Relaxed structures: P6/mmm ThNi2(10-11) on Pmc21 AlGaN2(010) [wurtzite (10-10)]

3 cells of ThNi2(10-11) on 4 of AlGaN2(010), with [1-10-1] along [20-1]; the film is strained by +3.0% and −1.2% in the plane and −1.8% along its normal. The learned potential PET-MAD placed the film on the substrate, for up to three pairs of terminations. DFT then relaxed up to 6 Å on each side of the interface, with the rest of the substrate held and the rest of the film rigid, and the same atoms of each slab alone.

The interface (32 Al, 32 Ga, 64 N, 30 Ni and 15 Th atoms), relaxed in r2SCAN+rVV10:
173
Lattice="6.2829 5.0877 0 -6.2829 5.0877 0 0 0 46.08" pbc="T T F"
N 0 1.965 6.941
N -3.141 7.053 6.941
N 0 7.053 6.941
N 3.142 7.053 6.941
Ga 0 0.17 7.154
Ga -3.142 5.258 7.154
Ga 0 5.258 7.154
Ga 3.141 5.258 7.154
Al -1.57 2.531 7.703
Al 1.572 2.531 7.703
Al -1.57 7.619 7.703
Al 1.572 7.619 7.703
N -4.712 4.422 7.81
N -1.57 4.422 7.81
N 1.571 4.422 7.81
N 4.713 4.422 7.81
N -1.571 1.895 9.545
N 1.57 1.895 9.545
N -1.571 6.983 9.545
N 1.57 6.983 9.545
Al -4.712 5.1 9.629
Al -1.571 5.1 9.629
Al 1.571 5.1 9.629
Al 4.712 5.1 9.629
Ga -0.001 2.53 10.473
N -3.142 4.499 10.454
N 0 4.499 10.454
N 3.141 4.499 10.454
Ga -3.142 7.618 10.473
Ga -0.001 7.618 10.473
Ga 3.141 7.618 10.473
N 0 9.587 10.454
Ga 0 0.002 12.312
N 0 1.963 12.341
Ga -3.142 5.09 12.312
Ga 0 5.09 12.312
Ga 3.142 5.09 12.312
N -3.142 7.051 12.341
N 0 7.051 12.341
N 3.142 7.051 12.341
Al -1.571 2.544 13.213
Al 1.571 2.544 13.213
Al -1.571 7.632 13.213
Al 1.571 7.632 13.213
N -4.712 4.433 13.251
N -1.571 4.433 13.251
N 1.571 4.433 13.251
N 4.712 4.433 13.251
N -1.571 1.889 14.979
N 1.571 1.889 14.979
Al -4.712 5.088 15.016
Al -1.571 5.088 15.016
Al 1.571 5.088 15.016
Al 4.712 5.088 15.016
N -1.571 6.976 14.979
N 1.571 6.977 14.979
Ga -3.142 2.546 15.917
Ga 0 2.546 15.917
Ga 3.142 2.546 15.917
N -3.142 4.507 15.888
N 0 4.507 15.888
N 3.142 4.507 15.888
Ga 0 7.634 15.917
N 0 9.595 15.888
Ga 0 0.002 17.747
Ga -3.142 5.09 17.747
Ga 0 5.09 17.747
Ga 3.142 5.09 17.747
N 0 1.963 17.776
N -3.142 7.051 17.776
N 0 7.051 17.776
N 3.142 7.051 17.776
Al -1.571 2.544 18.649
Al 1.571 2.544 18.649
Al -1.571 7.632 18.649
Al 1.571 7.632 18.649
N -4.712 4.433 18.686
N -1.571 4.433 18.686
N 1.571 4.433 18.686
N 4.712 4.433 18.686
N -1.571 1.889 20.414
N 1.571 1.889 20.414
N -1.571 6.976 20.414
N 1.571 6.977 20.414
Al -4.712 5.088 20.451
Al -1.571 5.088 20.451
Al 1.571 5.088 20.451
Al 4.712 5.088 20.451
N -3.142 4.507 21.323
N 0 4.507 21.323
N 3.142 4.507 21.323
N 0 9.595 21.323
Ga -3.142 2.546 21.352
Ga 0 2.546 21.352
Ga 3.142 2.546 21.352
Ga 0 7.634 21.352
Ga -0.01 0.011 23.157
N -0.004 1.97 23.214
Ga -3.132 5.099 23.156
Ga -0.003 5.092 23.185
Ga 3.143 5.092 23.185
N -0.004 7.047 23.214
N 3.145 7.047 23.213
N -3.138 7.058 23.213
N -4.712 4.418 24.041
Al -1.577 2.55 24.099
Al 1.571 2.571 24.067
N -1.584 4.44 24.113
N 4.723 4.441 24.114
N 1.57 4.451 24.126
Al -1.565 7.639 24.098
Al 1.571 7.617 24.086
N 1.571 1.882 25.816
Al -4.711 5.083 25.752
N -1.574 1.893 25.88
Al -1.624 5.085 25.879
Al 1.57 5.087 25.916
Al 4.762 5.085 25.882
N -1.57 6.98 25.877
N 1.571 6.973 25.865
N -0.04 4.489 26.747
Ga 0.035 2.498 26.839
N -3.208 4.53 26.775
N 3.178 4.488 26.75
Ga -3.175 7.583 26.842
N 0.066 9.616 26.769
Ga -3.135 2.543 26.893
Ga -0.008 7.628 26.887
Th -4.733 4.811 28.746
Ni 1.557 6.894 28.751
Ni -0.617 1.681 29.029
Th -0.486 4.794 28.995
Th 3.587 4.791 29.003
Ni -2.578 6.752 29.045
Ni 1.545 2.587 29.215
Ni -0.486 7.705 29.443
Ni -2.696 2.63 29.46
Ni 1.552 4.167 31.058
Ni -2.63 4.315 31.095
Ni -0.555 9.378 31.094
Th 1.549 7.162 31.491
Th -0.51 2.078 31.608
Th -2.669 7.171 31.617
Ni -4.738 4.911 31.909
Ni -0.501 4.945 31.949
Ni 3.607 4.947 31.952
Ni 1.55 1.411 33.66
Ni -0.544 6.498 33.66
Ni 3.645 6.498 33.66
Th -2.638 4.336 34.065
Th 1.551 4.336 34.065
Th -0.544 9.424 34.065
Ni -0.544 2.174 34.47
Ni -2.638 7.262 34.47
Ni 1.551 7.262 34.47
Ni -0.53 3.765 36.182
Ni 3.659 3.765 36.182
Ni 1.565 8.853 36.182
Th 1.554 1.553 36.521
Th -0.54 6.641 36.521
Th 3.649 6.641 36.521
Ni -2.623 4.468 37.068
Ni 1.566 4.468 37.068
Ni -0.528 9.555 37.068
Ni -0.537 1.024 38.73
Ni -2.631 6.111 38.73
Ni 1.558 6.111 38.73
Th -4.726 3.955 38.999
Th -0.537 3.955 38.999
Th 3.652 3.955 38.999
Ni 1.559 1.953 39.184
Ni -0.536 7.041 39.184
Ni 3.653 7.041 39.184

The strained slab of P6/mmm ThNi2(10-11) alone (30 Ni and 15 Th atoms), relaxed in r2SCAN+rVV10:
45
Lattice="6.2829 5.0877 0 -6.2829 5.0877 0 0 0 24" pbc="T T F"
Ni -0.55 1.629 6.894
Ni -2.648 6.71 6.896
Ni 1.538 6.717 6.895
Th -4.742 4.816 7.026
Th -0.549 4.817 7.026
Th 3.637 4.817 7.027
Ni -2.648 2.7 7.289
Ni 1.543 2.707 7.287
Ni -0.557 7.796 7.287
Ni -2.642 4.349 8.991
Ni 1.546 4.349 8.999
Ni -0.546 9.436 8.999
Th -0.55 2.124 9.486
Th -2.644 7.212 9.486
Th 1.545 7.211 9.486
Ni -4.735 5.029 9.861
Ni -0.55 5.029 9.86
Ni 3.641 5.029 9.86
Ni 1.545 1.499 11.594
Ni -0.549 6.586 11.594
Ni 3.639 6.586 11.594
Th -2.643 4.424 11.999
Th 1.545 4.424 11.999
Th -0.549 9.512 11.999
Ni -0.549 2.262 12.404
Ni -2.643 7.35 12.404
Ni 1.545 7.35 12.404
Ni -4.724 3.853 14.116
Ni -0.535 3.853 14.116
Ni 3.654 3.853 14.116
Th 1.549 1.641 14.456
Th -0.545 6.729 14.456
Th 3.643 6.729 14.456
Ni -2.628 4.556 15.002
Ni 1.56 4.556 15.002
Ni -0.534 9.643 15.002
Ni -0.542 1.112 16.664
Ni -2.636 6.199 16.664
Ni 1.552 6.199 16.664
Th -4.731 4.043 16.934
Th -0.542 4.043 16.934
Th 3.646 4.043 16.934
Ni 1.553 2.041 17.119
Ni -0.541 7.129 17.119
Ni 3.648 7.129 17.119
